Relaxed structures from a DFT study of CH3CCH adsorbed on Al/Co-terminated CoAl(110)

They can include metastable forms and reference structures, such as a clean host or a free molecule. Learned potentials proposed many of the starting structures, and made any amorphous part.

A slab (Al32C3Co32H4), relaxed in rev-vdW-DF2 with the first 32 atoms held:
71
Lattice="9.8332 0 0 -3.2777 9.2708 0 0 0 22.5" pbc="T T F"
Al 0 0 6
Co 2.458 0 6
Al 4.917 0 6
Co 7.375 0 6
Co -0.819 2.318 6
Al 1.639 2.318 6
Co 4.097 2.318 6
Al 6.555 2.318 6
Al -1.639 4.635 6
Co 0.819 4.635 6
Al 3.278 4.635 6
Co 5.736 4.635 6
Co -2.458 6.953 6
Al 0 6.953 6
Co 2.458 6.953 6
Al 4.917 6.953 6
Co 0.819 1.159 8.007
Al 3.278 1.159 8.007
Co 5.736 1.159 8.007
Al 8.194 1.159 8.007
Al 0 3.477 8.007
Co 2.458 3.477 8.007
Al 4.917 3.477 8.007
Co 7.375 3.477 8.007
Co -0.819 5.794 8.007
Al 1.639 5.794 8.007
Co 4.097 5.794 8.007
Al 6.555 5.794 8.007
Al -1.639 8.112 8.007
Co 0.819 8.112 8.007
Al 3.278 8.112 8.007
Co 5.736 8.112 8.007
Co 2.443 0.003 9.995
Al 4.896 0.014 10.014
Co -0.811 2.304 9.995
Al 1.639 2.318 10.013
Co 4.089 2.331 9.995
Al 6.556 2.318 9.985
Al -1.619 4.621 10.014
Co 0.835 4.633 9.995
Co 5.726 4.643 10.014
Co 2.469 6.946 10.015
Al 0 6.953 9.985
Al 4.917 6.953 10.012
Co 7.364 6.96 10.014
Co 4.108 9.263 10.015
Al 3.283 4.643 10.056
Al 6.551 9.264 10.056
Co 5.749 1.229 11.916
Co 7.362 3.409 11.916
Co -0.76 5.829 11.916
Co 0.757 8.077 11.916
Co 0.839 1.187 11.961
Co 2.438 3.449 11.961
Al 6.684 5.703 12.046
Al 3.138 8.211 12.045
Al 3.304 1.141 12.135
Al 8.211 1.13 12.138
Al -0.026 3.495 12.133
Al 4.9 3.502 12.135
Al 1.671 5.789 12.138
Co 4.18 5.898 12.078
Co 5.666 7.999 12.078
Al -1.668 8.119 12.135
C 5.474 6.559 13.536
C 4.353 7.352 13.47
H 3.833 7.72 14.368
H 7.007 5.474 14.686
C 6.116 6.103 14.833
H 5.383 5.522 15.416
H 6.418 6.986 15.418

A slab (Al32C3Co32H4), relaxed in rev-vdW-DF2 with the first 32 atoms held:
71
Lattice="9.8332 0 0 -3.2777 9.2708 0 0 0 22.5" pbc="T T F"
Al 0 0 6
Co 2.458 0 6
Al 4.917 0 6
Co 7.375 0 6
Co -0.819 2.318 6
Al 1.639 2.318 6
Co 4.097 2.318 6
Al 6.555 2.318 6
Al -1.639 4.635 6
Co 0.819 4.635 6
Al 3.278 4.635 6
Co 5.736 4.635 6
Co -2.458 6.953 6
Al 0 6.953 6
Co 2.458 6.953 6
Al 4.917 6.953 6
Co 0.819 1.159 8.007
Al 3.278 1.159 8.007
Co 5.736 1.159 8.007
Al 8.194 1.159 8.007
Al 0 3.477 8.007
Co 2.458 3.477 8.007
Al 4.917 3.477 8.007
Co 7.375 3.477 8.007
Co -0.819 5.794 8.007
Al 1.639 5.794 8.007
Co 4.097 5.794 8.007
Al 6.555 5.794 8.007
Al -1.639 8.112 8.007
Co 0.819 8.112 8.007
Al 3.278 8.112 8.007
Co 5.736 8.112 8.007
Al 0.009 0.005 10.009
Al 4.919 0.002 10.023
Co 7.378 0.006 9.998
Co -0.82 2.318 10.002
Al 1.637 2.308 10.009
Co 4.096 2.318 9.997
Al 6.557 2.328 10.008
Co 0.816 4.631 9.999
Al 3.275 4.636 10.027
Al 8.185 4.631 10.009
Co 5.714 4.652 10.013
Al -0.001 6.95 10.023
Co -2.459 6.954 9.998
Co 2.458 6.953 10.005
Al 4.915 6.956 10.025
Co -0.798 9.255 10.015
Co 0.828 1.154 11.942
Co 5.751 1.203 11.927
Co 2.442 3.433 11.928
Co 7.365 3.484 11.942
Co -0.855 5.766 11.927
Co 5.77 8.141 11.928
Co 4.069 5.818 12.007
Co 0.847 8.092 11.992
Al 3.285 1.15 12.13
Al 4.907 3.485 12.122
Al 1.595 5.728 12.089
Al 6.545 5.8 12.128
Al -1.629 8.108 12.13
Al 3.323 8.177 12.08
Al 8.208 1.179 12.154
Al -0.015 3.458 12.154
C 3.052 6.542 13.531
C 1.891 7.359 13.475
H 1.458 7.662 14.441
H 3.931 5.121 14.919
C 3.626 6.176 14.883
H 4.528 6.778 15.079
H 2.897 6.364 15.69
